Relaxed structures from a DFT study of an O vacancy near the interface of SiO2 on GaN(1-100)

They can include metastable forms and reference structures, such as a clean host or a free molecule. Learned potentials proposed many of the starting structures, and made any amorphous part.

A periodic cell (Ga80H4N80O69Si35), relaxed in r2SCAN:
268
Lattice="12.7344 0 0 0 10.3688 0 -0.7418 0.9081 25.2844" pbc="T T T"
N 10.886 4.718 0.409
Ga 10.881 2.741 0.59
N 4.561 4.825 0.621
Ga 10.919 7.947 0.647
Ga 1.392 8.046 0.63
N 10.822 9.9 0.628
N 1.477 10.029 0.624
Ga 1.401 2.79 0.695
N 7.707 4.601 0.688
N 1.386 4.744 0.675
Ga 7.716 8.008 0.691
Ga 4.564 2.861 0.786
Ga 4.535 8.039 0.837
Ga 7.702 2.681 0.914
N 4.56 9.985 0.85
N 7.655 9.973 0.886
Ga 12.506 0.238 1.474
Ga 9.325 5.363 1.54
Ga 12.473 5.427 1.47
N 12.492 2.189 1.558
Ga 6.159 5.407 1.65
Ga 2.959 5.464 1.604
N 9.328 7.312 1.618
N 12.535 7.381 1.586
Ga 9.31 0.206 1.703
Ga 2.962 0.275 1.75
N 2.966 2.228 1.712
N 9.374 2.153 1.708
N 2.906 7.4 1.697
N 6.15 7.35 1.694
Ga 6.108 0.255 1.818
N 6.083 2.196 1.818
N 12.494 4.783 3.346
Ga 12.496 2.818 3.407
N 2.961 4.804 3.446
N 9.336 4.77 3.412
Ga 12.518 8.008 3.424
N 12.512 9.972 3.365
Ga 9.35 2.816 3.507
Ga 2.955 2.851 3.521
N 6.141 4.79 3.492
Ga 2.929 8.013 3.521
Ga 6.148 7.993 3.528
Ga 9.337 7.968 3.459
N 9.332 9.926 3.511
N 2.949 9.968 3.54
Ga 6.131 2.84 3.596
N 6.13 9.943 3.603
Ga 1.338 5.424 4.343
Ga 10.934 5.415 4.342
Ga 1.329 0.245 4.383
Ga 7.753 0.222 4.445
Ga 10.945 0.22 4.368
N 1.336 2.201 4.384
N 7.758 2.181 4.441
N 10.943 2.178 4.399
Ga 4.54 5.435 4.406
Ga 7.757 5.415 4.387
N 1.337 7.374 4.421
N 4.532 7.379 4.435
N 7.754 7.36 4.421
N 10.943 7.366 4.385
Ga 4.532 0.24 4.471
N 4.527 2.194 4.466
Ga 1.35 2.831 6.222
Ga 10.929 2.825 6.229
N 1.355 4.787 6.195
N 4.552 4.79 6.244
N 7.754 4.78 6.23
N 10.929 4.781 6.196
Ga 10.945 8.005 6.23
N 1.354 9.969 6.222
N 10.94 9.959 6.215
Ga 4.546 2.837 6.279
Ga 7.756 2.826 6.265
Ga 1.359 8.014 6.256
Ga 4.539 8.012 6.275
Ga 7.75 8.005 6.258
N 4.539 9.961 6.286
N 7.749 9.957 6.272
N 2.939 2.191 7.148
Ga 2.943 5.428 7.14
Ga 12.508 5.422 7.147
N 6.156 2.19 7.168
N 9.347 2.188 7.179
N 12.505 2.187 7.155
Ga 6.159 5.422 7.154
Ga 9.349 5.416 7.151
N -0.212 7.374 7.206
N 2.943 7.38 7.206
N 6.143 7.372 7.173
N 9.358 7.368 7.157
Ga 2.937 10.605 7.166
Ga 6.145 10.602 7.167
Ga 9.354 10.6 7.153
Ga 12.513 10.601 7.159
Ga -0.231 2.831 8.981
Ga 2.955 2.832 8.969
Ga 6.163 2.836 8.995
Ga 9.338 2.829 9.018
N -0.225 4.788 8.991
N 2.95 4.79 8.974
N 6.168 4.789 8.995
N 9.35 4.78 8.995
Ga 6.14 8.011 9.011
Ga 9.367 8.012 8.987
N -0.212 9.96 8.992
N 2.95 9.965 8.996
N 6.143 9.961 8.99
N 9.349 9.967 8.988
Ga -0.186 8.012 9.058
Ga 2.951 8.02 9.062
N 1.363 2.173 9.86
N 4.561 2.181 9.867
N 10.927 2.196 9.941
Ga 4.554 5.436 9.878
Ga 7.767 5.402 9.938
Ga 1.366 5.451 9.91
N 7.763 7.354 9.864
Ga 1.373 10.577 9.938
Ga 4.546 10.589 9.911
Ga 7.736 10.62 9.877
Ga 10.94 10.605 9.911
N 7.739 2.207 9.955
Ga 10.926 5.409 9.95
N 4.546 7.386 9.985
N 10.948 7.363 9.953
N 1.395 7.395 10.083
Ga 1.377 2.866 11.636
Ga 7.777 8.031 11.648
Ga 4.553 2.842 11.665
N 1.362 4.83 11.72
N 4.562 4.8 11.683
N 4.532 9.955 11.732
N 7.724 9.976 11.677
N 10.948 9.95 11.728
Ga 7.714 2.831 11.817
Ga 10.939 2.845 11.777
N 7.789 4.773 11.801
N 10.908 4.793 11.803
Ga 10.959 8.002 11.775
N 1.385 9.929 11.763
Ga 4.576 8.02 11.851
Ga 1.412 8.01 12.019
N 2.951 2.222 12.521
N -0.164 2.144 12.61
N 9.338 2.145 12.647
N 6.254 7.331 12.615
Ga 9.326 10.58 12.599
N 6.091 2.136 12.724
Ga 2.984 5.41 12.661
Ga 6.148 5.375 12.656
N 9.325 7.419 12.655
Ga -0.203 10.544 12.695
Ga 6.135 10.543 12.668
Ga 2.96 10.61 12.723
Ga -0.214 5.367 12.752
Ga 9.346 5.438 12.812
N -0.24 7.32 12.913
N 3.105 7.366 13.119
H 9.37 2.42 13.631
Si 0.037 2.759 14.24
Si 2.896 2.858 14.164
O 2.885 4.445 14.162
O 5.993 4.406 14.188
O 6.103 9.536 14.195
O 9.171 9.772 14.197
H 2.884 10.273 14.199
Si 5.76 2.833 14.331
O -0.183 4.341 14.256
Si 6.382 7.964 14.261
Si 9.228 8.177 14.264
O -0.224 9.617 14.275
Si 12.159 8.075 14.521
O 9.492 5.043 14.59
O 1.507 2.291 14.778
O 4.275 2.348 14.824
Si 3.644 7.48 14.899
O 7.839 7.596 14.898
O 11.642 1.931 15.048
O 5.222 7.076 14.956
O 10.615 7.75 14.952
O 6.681 2.148 15.435
O 3.702 8.918 15.697
O 0.189 7.389 15.762
O 2.873 6.445 15.866
Si 9.383 4.728 16.163
O 7.921 4.144 16.498
Si 11.39 2.314 16.595
O 10.412 3.566 16.618
Si 7.296 2.708 16.815
O 8.286 1.494 17.134
O 0.074 2.734 17.232
O 9.625 5.899 17.252
Si 3.937 9.17 17.3
O 10.815 1.059 17.429
Si 0.136 7.595 17.382
Si 2.817 6.42 17.498
O 0.461 9.169 17.584
O 2.852 10.312 17.69
O 1.273 6.587 17.951
O 3.651 7.722 17.986
O 5.345 9.614 18.001
O 6.33 2.961 18.068
Si 9.392 1.1 18.203
O 3.467 5.108 18.18
O 11.513 7.308 18.188
Si 1.48 10.009 18.5
Si 10.153 6.554 18.627
Si 0.46 2.529 18.786
O 9.07 10.044 18.809
O 0.835 0.99 19.058
O 1.674 3.485 19.104
O 8.989 7.533 19.163
O 9.427 2.255 19.34
Si 3.144 4.014 19.341
O 4.175 2.782 19.36
Si 5.764 2.556 19.515
Si 5.691 9.84 19.599
O 11.966 2.982 19.711
O 1.856 9.05 19.723
O 6.085 1.018 19.838
O 10.472 5.611 19.93
Si 8.62 8.926 19.863
O 7.005 8.996 20.073
Si 10.635 2.424 20.412
O 4.376 9.528 20.515
O 6.395 3.427 20.735
O 3.186 4.628 20.827
O 3.322 7.189 20.83
Si 2.978 8.749 20.824
O 10.977 0.945 20.934
O 8.189 5.328 21.134
O 5.506 5.837 21.236
O 9.514 9.132 21.222
Si 9.791 5.093 21.318
O 10.137 3.516 21.486
Si 6.716 4.793 21.535
Si 3.902 5.877 21.516
O -0.573 9.071 21.811
Si 10.795 9.964 21.801
O 2.198 9.099 22.191
O 10.353 5.79 22.704
Si 0.709 9.305 22.812
O 3.467 5.825 23.087
O 0.633 10.912 23.11
O 6.744 4.676 23.158
O 10.582 10.521 23.302
O 8.156 11.042 23.817
O 8.267 6.63 23.945
O 5.286 11.05 23.91
Si 9.874 6.489 24.097
O 5.621 6.803 24.116
Si 6.904 5.856 24.245
O 0.591 8.448 24.17
Si 9.694 1.058 24.273
Si 1.326 1.31 24.331
O 10.005 2.631 24.358
O 0.868 2.852 24.384
Si 4.03 6.624 24.365
O 10.439 7.953 24.355
Si 6.758 1.143 24.518
Si 3.809 1.257 24.49
O 3.947 2.864 24.521
O 3.479 8.106 24.538
H 7.007 8.718 24.467
O 6.837 2.719 24.641
H 0.685 5.986 24.992

A periodic cell (Ga80H4N80O69Si35, charge +1, net moment 1 μB), relaxed in r2SCAN:
268
Lattice="12.7344 0 0 0 10.3688 0 -0.7418 0.9081 25.2844" pbc="T T T"
N 10.881 4.729 0.415
Ga 10.873 2.761 0.605
N 4.551 4.813 0.599
Ga 1.368 8.021 0.637
N 1.409 10.04 0.632
Ga 4.543 2.855 0.749
N 7.703 4.603 0.679
N 1.369 4.768 0.685
Ga 10.908 7.946 0.657
Ga 7.719 7.999 0.683
N 10.827 9.903 0.652
Ga 1.359 2.836 0.763
Ga 4.529 8.006 0.823
N 4.544 9.966 0.78
Ga 7.701 2.69 0.906
N 7.668 9.972 0.876
Ga 9.317 5.365 1.545
Ga 12.451 5.437 1.491
Ga 12.444 0.255 1.56
N 12.47 2.198 1.596
Ga 6.154 5.401 1.639
Ga 2.957 5.468 1.601
N 9.32 7.314 1.619
N 12.525 7.389 1.596
Ga 9.309 0.21 1.721
Ga 2.962 0.289 1.722
N 2.952 2.229 1.685
N 9.363 2.154 1.704
N 6.144 7.349 1.679
N 2.897 7.411 1.685
Ga 6.118 0.251 1.804
N 6.058 2.187 1.774
Ga 12.479 2.832 3.446
N 2.953 4.804 3.432
N 9.328 4.771 3.41
N 12.484 4.79 3.355
Ga 12.508 8.004 3.446
N 12.5 9.969 3.395
Ga 9.338 2.819 3.512
Ga 2.948 2.853 3.519
N 6.132 4.785 3.474
Ga 2.922 8.014 3.521
Ga 6.14 7.985 3.523
Ga 9.327 7.967 3.468
N 9.324 9.926 3.516
N 2.94 9.973 3.5
Ga 6.115 2.837 3.574
N 6.116 9.94 3.575
Ga 1.33 0.249 4.391
Ga 7.739 0.22 4.445
Ga 10.926 0.221 4.398
N 1.334 2.203 4.38
N 4.518 2.191 4.448
N 7.737 2.179 4.421
N 10.925 2.177 4.408
Ga 1.334 5.426 4.351
Ga 4.534 5.432 4.404
Ga 7.746 5.411 4.387
Ga 10.919 5.417 4.356
N 1.335 7.377 4.418
N 4.524 7.378 4.422
N 7.741 7.357 4.415
N 10.932 7.366 4.388
Ga 4.522 0.239 4.462
Ga 1.347 2.831 6.231
Ga 10.917 2.825 6.244
N 1.35 4.785 6.192
N 4.546 4.787 6.233
N 7.745 4.776 6.222
N 10.921 4.78 6.199
Ga 10.937 8.002 6.243
N 1.353 9.967 6.217
N 10.931 9.956 6.225
Ga 4.54 2.834 6.275
Ga 7.744 2.822 6.261
Ga 1.355 8.012 6.264
Ga 4.533 8.008 6.275
Ga 7.741 8.001 6.261
N 4.531 9.958 6.268
N 7.738 9.954 6.262
N 2.937 2.188 7.142
Ga 2.94 5.425 7.144
N 6.147 2.186 7.159
N 9.332 2.184 7.174
N 12.5 2.185 7.152
Ga 6.152 5.418 7.156
Ga 9.339 5.413 7.157
Ga 12.503 5.42 7.154
N 2.94 7.377 7.202
N 6.134 7.368 7.168
N 9.347 7.364 7.155
N 12.518 7.372 7.204
Ga 2.935 10.602 7.17
Ga 6.135 10.599 7.167
Ga 9.341 10.597 7.16
Ga 12.51 10.599 7.166
Ga -0.234 2.828 8.986
Ga 2.953 2.828 8.972
Ga 6.157 2.831 8.995
Ga 9.33 2.825 9.022
N -0.228 4.784 8.99
N 2.948 4.785 8.97
N 6.163 4.784 8.99
N 9.344 4.775 8.993
Ga 6.135 8.006 9.014
Ga 9.361 8.007 8.992
N -0.214 9.957 8.991
N 2.948 9.961 8.991
N 6.137 9.956 8.983
N 9.342 9.963 8.986
Ga -0.189 8.009 9.064
Ga 2.948 8.016 9.066
N 1.361 2.168 9.857
N 4.558 2.176 9.864
N 10.922 2.191 9.937
Ga 1.364 5.447 9.913
Ga 4.552 5.431 9.882
Ga 7.761 5.397 9.942
N 7.757 7.349 9.862
Ga 1.371 10.573 9.941
Ga 4.543 10.585 9.914
Ga 7.729 10.615 9.88
Ga 10.936 10.601 9.913
N 7.731 2.202 9.951
Ga 10.921 5.404 9.953
N 4.543 7.381 9.983
N 10.944 7.358 9.95
N 1.393 7.391 10.08
Ga 1.378 2.862 11.638
Ga 4.552 2.836 11.668
N 1.362 4.825 11.719
N 4.561 4.794 11.683
Ga 7.775 8.025 11.65
N 4.53 9.949 11.731
N 10.946 9.945 11.725
N 7.721 9.97 11.675
Ga 7.711 2.826 11.819
Ga 10.937 2.841 11.779
N 7.787 4.768 11.8
N 10.906 4.788 11.801
Ga 10.958 7.997 11.777
N 1.384 9.925 11.761
Ga 4.575 8.015 11.854
Ga 1.412 8.006 12.024
N 2.951 2.216 12.521
N -0.165 2.14 12.607
N 9.336 2.139 12.644
N 6.254 7.325 12.614
Ga 9.324 10.575 12.599
N 6.09 2.131 12.724
Ga 2.983 5.405 12.664
Ga 6.147 5.37 12.66
N 9.325 7.415 12.654
Ga -0.204 10.54 12.695
Ga 6.134 10.537 12.67
Ga 2.959 10.605 12.725
Ga -0.214 5.364 12.752
Ga 9.345 5.435 12.814
N -0.241 7.317 12.911
N 3.105 7.362 13.119
H 9.366 2.413 13.629
Si 0.038 2.755 14.238
Si 2.897 2.851 14.166
O 2.887 4.439 14.164
O 5.994 4.399 14.189
O 6.102 9.53 14.194
O 9.171 9.768 14.196
H 2.885 10.264 14.2
Si 5.762 2.826 14.334
O -0.18 4.338 14.253
Si 6.384 7.958 14.261
Si 9.229 8.172 14.265
O -0.222 9.613 14.274
Si 12.161 8.071 14.521
O 9.495 5.048 14.593
O 1.506 2.283 14.776
O 4.277 2.34 14.825
Si 3.648 7.478 14.899
O 7.84 7.59 14.898
O 11.637 1.934 15.045
O 5.225 7.069 14.954
O 10.618 7.747 14.952
O 6.689 2.144 15.435
O 3.711 8.915 15.701
O 0.195 7.386 15.76
O 2.879 6.443 15.868
Si 9.386 4.735 16.167
O 7.929 4.141 16.501
Si 11.393 2.323 16.591
O 10.42 3.578 16.626
Si 7.301 2.708 16.814
O 8.28 1.488 17.155
O 0.08 2.737 17.225
O 9.621 5.908 17.259
Si 3.955 9.166 17.3
O 10.82 1.07 17.43
Si 0.151 7.591 17.378
Si 2.829 6.418 17.499
O 0.485 9.163 17.582
O 2.877 10.312 17.7
O 1.286 6.583 17.955
O 3.661 7.722 17.993
O 5.368 9.604 18.001
O 6.331 2.968 18.064
Si 9.402 1.111 18.209
O 3.486 5.108 18.179
O 11.529 7.309 18.189
Si 1.497 10.012 18.494
Si 10.167 6.56 18.626
Si 0.469 2.53 18.775
O 9.111 10.059 18.842
O 0.842 0.99 19.051
O 1.686 3.483 19.092
O 9.021 7.544 19.192
O 9.44 2.269 19.347
Si 3.155 4.006 19.329
O 4.183 2.772 19.365
Si 5.774 2.555 19.509
Si 5.721 9.84 19.593
O 11.985 2.988 19.715
O 1.868 9.066 19.735
O 6.103 1.019 19.837
O 10.487 5.612 19.931
Si 8.65 8.938 19.884
O 7.034 9.007 20.089
Si 10.649 2.443 20.412
O 4.409 9.518 20.516
O 6.404 3.426 20.734
O 3.195 4.618 20.819
O 3.32 7.186 20.835
Si 3.008 8.749 20.806
O 10.99 0.973 20.967
O 8.2 5.335 21.142
O 5.516 5.842 21.227
Si 9.803 5.103 21.315
O 9.539 9.148 21.257
O 10.155 3.528 21.497
Si 6.725 4.796 21.524
Si 3.911 5.868 21.497
O -0.529 9.107 21.802
Si 10.823 9.983 21.811
O 2.249 9.115 22.193
O 10.36 5.803 22.708
Si 0.76 9.305 22.786
O 3.482 5.802 23.075
O 0.729 10.948 23.065
O 6.741 4.684 23.155
O 10.679 10.534 23.338
O 8.235 11.057 23.816
O 8.268 6.645 23.949
O 5.396 11.031 23.865
Si 9.876 6.5 24.095
O 5.622 6.817 24.117
Si 6.905 5.867 24.234
O 0.603 8.501 24.164
Si 9.763 1.066 24.292
Si 4.031 6.616 24.343
Si 0.969 1.363 24.399
O 10.078 2.635 24.377
O 0.732 2.916 24.399
O 10.447 7.962 24.363
Si 6.847 1.144 24.517
Si 3.975 1.213 24.463
O 3.82 2.799 24.462
O 3.463 8.093 24.521
H 7.019 8.739 24.454
O 6.827 2.72 24.63
H 0.659 5.981 24.993

A periodic cell (Ga80H4N80O69Si35, charge +2), relaxed in r2SCAN:
268
Lattice="12.7344 0 0 0 10.3688 0 -0.7418 0.9081 25.2844" pbc="T T T"
N 10.842 4.778 0.42
N 4.506 4.773 0.54
N 1.297 4.72 0.638
Ga 1.284 7.987 0.649
N 4.474 9.924 0.617
N 1.149 9.982 0.603
Ga 1.218 2.772 0.657
Ga 4.455 2.821 0.658
Ga 10.812 2.819 0.677
N 7.675 4.585 0.658
Ga 10.856 7.944 0.721
Ga 7.681 7.964 0.676
N 10.783 9.916 0.725
Ga 4.478 7.956 0.789
N 7.664 9.946 0.841
Ga 7.662 2.67 0.852
Ga 2.816 0.25 1.549
N 2.851 2.186 1.546
Ga 2.893 5.428 1.548
Ga 12.413 5.412 1.517
N 12.386 2.2 1.647
Ga 6.106 5.369 1.606
Ga 9.272 5.362 1.56
N 6.096 7.327 1.649
N 9.262 7.309 1.634
N 12.466 7.355 1.621
Ga 12.366 0.255 1.686
N 5.989 2.153 1.677
N 9.29 2.159 1.72
N 2.846 7.383 1.651
Ga 6.094 0.223 1.769
Ga 9.256 0.22 1.767
Ga 2.881 2.814 3.433
N 2.905 4.768 3.377
N 6.087 4.758 3.434
N 9.285 4.762 3.412
N 12.44 4.779 3.371
N 2.879 9.963 3.374
Ga 6.056 2.811 3.517
Ga 9.278 2.814 3.532
Ga 12.428 2.829 3.48
Ga 2.876 7.997 3.487
Ga 6.09 7.954 3.504
Ga 9.274 7.955 3.491
Ga 12.463 7.979 3.475
N 6.062 9.915 3.519
N 9.27 9.914 3.535
N 12.437 9.941 3.464
Ga 1.306 5.405 4.344
Ga 1.304 0.228 4.378
Ga 4.451 0.218 4.394
Ga 7.675 0.206 4.444
Ga 10.868 0.213 4.442
N 1.301 2.181 4.357
N 4.455 2.17 4.377
N 7.663 2.162 4.397
N 10.865 2.167 4.42
Ga 4.482 5.404 4.369
Ga 7.692 5.392 4.381
Ga 10.874 5.405 4.373
N 7.683 7.339 4.407
N 1.307 7.357 4.408
N 4.474 7.356 4.391
N 10.88 7.352 4.397
Ga 1.322 2.814 6.219
Ga 4.497 2.813 6.23
N 1.323 4.768 6.179
N 4.511 4.766 6.197
N 7.707 4.759 6.209
N 10.886 4.766 6.205
N 4.488 9.944 6.209
N 7.691 9.937 6.249
N 10.89 9.939 6.248
N 1.33 9.95 6.198
Ga 7.693 2.807 6.251
Ga 10.877 2.813 6.259
Ga 1.329 7.994 6.26
Ga 4.495 7.989 6.253
Ga 7.698 7.983 6.262
Ga 10.9 7.987 6.258
N 2.911 2.171 7.125
N 6.095 2.171 7.135
N 12.473 2.172 7.141
Ga 2.914 5.407 7.134
Ga 6.111 5.401 7.145
Ga 6.085 10.583 7.147
N 9.283 2.171 7.166
Ga 9.3 5.398 7.159
Ga 12.476 5.405 7.153
N 9.305 7.35 7.15
N 2.912 7.36 7.19
N 6.091 7.352 7.155
N 12.49 7.358 7.195
Ga 2.91 10.586 7.155
Ga 9.294 10.585 7.166
Ga 12.486 10.585 7.162
Ga -0.252 2.817 8.983
Ga 2.937 2.815 8.964
Ga 6.127 2.818 8.983
Ga 9.301 2.814 9.022
N -0.246 4.773 8.986
N 2.933 4.772 8.958
N 6.14 4.771 8.978
N 9.32 4.763 8.991
Ga 6.108 7.992 9.008
Ga 9.335 7.995 8.993
N -0.23 9.946 8.982
N 2.932 9.948 8.975
N 6.107 9.943 8.962
N 9.315 9.951 8.983
Ga -0.207 7.997 9.062
Ga 2.93 8.003 9.061
N 1.345 2.159 9.852
N 4.537 2.164 9.863
N 7.701 2.192 9.943
N 10.9 2.183 9.927
Ga 1.351 5.436 9.909
Ga 4.533 5.417 9.883
Ga 7.739 5.385 9.943
N 7.732 7.337 9.855
N 10.924 7.349 9.943
Ga 1.357 10.563 9.934
Ga 4.522 10.573 9.91
Ga 7.7 10.605 9.872
Ga 10.916 10.592 9.904
Ga 10.901 5.394 9.952
N 4.522 7.367 9.98
N 1.375 7.381 10.073
Ga 1.374 2.854 11.638
Ga 7.769 8.015 11.645
Ga 4.548 2.825 11.674
N 1.362 4.819 11.715
N 4.556 4.783 11.684
N 4.521 9.939 11.725
N 10.939 9.941 11.714
N 7.708 9.96 11.664
Ga 7.699 2.818 11.817
Ga 10.927 2.836 11.774
N 7.783 4.76 11.805
N 10.898 4.784 11.803
Ga 10.953 7.994 11.772
N 1.378 9.92 11.752
Ga 4.57 8.005 11.852
Ga 1.408 8.002 12.021
N 2.947 2.205 12.524
N -0.176 2.139 12.608
N 9.327 2.132 12.634
N 6.252 7.315 12.609
Ga 9.314 10.567 12.584
N 6.089 2.118 12.736
Ga -0.217 5.368 12.743
Ga 2.979 5.397 12.673
Ga 6.14 5.358 12.667
N 9.323 7.415 12.651
Ga -0.212 10.54 12.685
Ga 6.126 10.527 12.665
Ga 2.951 10.594 12.723
Ga 9.343 5.437 12.827
N -0.243 7.321 12.909
N 3.107 7.359 13.121
H 9.356 2.395 13.622
Si 0.04 2.767 14.232
Si 2.901 2.838 14.172
O -0.152 4.353 14.245
O 2.9 4.426 14.171
O 6.006 4.384 14.197
O 6.105 9.522 14.189
O 9.168 9.77 14.187
H 2.875 10.239 14.196
Si 6.393 7.951 14.255
Si 9.235 8.175 14.261
O -0.225 9.627 14.269
Si 5.773 2.811 14.352
Si 12.167 8.083 14.52
O 9.531 5.122 14.624
O 1.502 2.273 14.77
O 4.284 2.323 14.832
O 5.24 7.053 14.947
Si 3.67 7.485 14.898
O 7.848 7.59 14.897
O 10.626 7.762 14.956
O 11.612 2.007 15.065
O 6.711 2.15 15.469
O 3.77 8.918 15.713
O 0.221 7.411 15.756
O 2.9 6.456 15.869
Si 9.411 4.827 16.202
O 7.977 4.162 16.494
Si 11.428 2.438 16.606
O 10.491 3.722 16.694
Si 7.342 2.74 16.829
O 8.321 1.535 17.245
O 0.142 2.817 17.2
O 9.562 6.01 17.323
Si 4.043 9.161 17.309
Si 0.217 7.602 17.374
O 10.873 1.198 17.48
Si 2.879 6.421 17.497
O 0.588 9.163 17.6
O 2.988 10.329 17.722
O 1.336 6.582 17.958
O 3.706 7.727 18.001
O 5.473 9.556 18.027
O 6.383 3.031 18.081
O 3.556 5.112 18.162
O 11.59 7.323 18.182
Si 9.474 1.199 18.279
Si 1.59 10.046 18.49
Si 0.532 2.571 18.74
Si 10.225 6.618 18.664
O 0.895 1.025 18.999
O 9.284 10.144 18.954
O 1.742 3.517 19.083
O 4.22 2.73 19.315
Si 3.227 3.994 19.293
O 9.206 7.651 19.387
O 9.509 2.319 19.459
Si 5.811 2.563 19.498
Si 5.837 9.837 19.608
O 12.06 3.039 19.697
O 6.164 1.032 19.823
O 1.955 9.16 19.782
O 10.541 5.619 19.933
Si 8.809 9.058 20.02
O 7.189 9.099 20.18
Si 10.75 2.555 20.464
O 4.543 9.459 20.537
O 6.409 3.434 20.744
O 3.357 7.137 20.725
O 3.313 4.567 20.796
Si 3.122 8.715 20.77
O 11.156 1.141 21.149
O 8.246 5.328 21.152
O 5.582 5.878 21.232
Si 9.855 5.169 21.333
Si 3.968 5.858 21.445
O 9.706 9.347 21.43
Si 6.764 4.8 21.52
O 10.279 3.62 21.57
O -0.345 9.226 21.892
Si 11.055 10.118 21.895
O 2.429 9.006 22.213
O 10.376 5.923 22.711
Si 0.994 9.271 22.861
O 3.49 5.799 23.012
O 6.766 4.674 23.157
O 1.125 10.881 23.25
O 11.197 10.883 23.591
O 5.528 10.985 23.768
O 8.417 10.988 23.797
O 8.247 6.684 23.947
Si 9.856 6.577 24.102
O 5.61 6.808 24.102
Si 6.901 5.872 24.221
O 0.663 8.421 24.179
Si 0.125 1.19 24.284
O 3.754 2.719 24.32
O 0.184 2.767 24.348
Si 4.016 6.592 24.297
Si 9.84 1.146 24.421
O 9.967 2.722 24.44
O 10.388 8.068 24.365
H 6.995 8.753 24.439
Si 6.989 1.076 24.476
Si 4.239 1.243 24.48
O 3.452 8.064 24.486
O 6.884 2.648 24.577
H 0.561 5.979 24.961
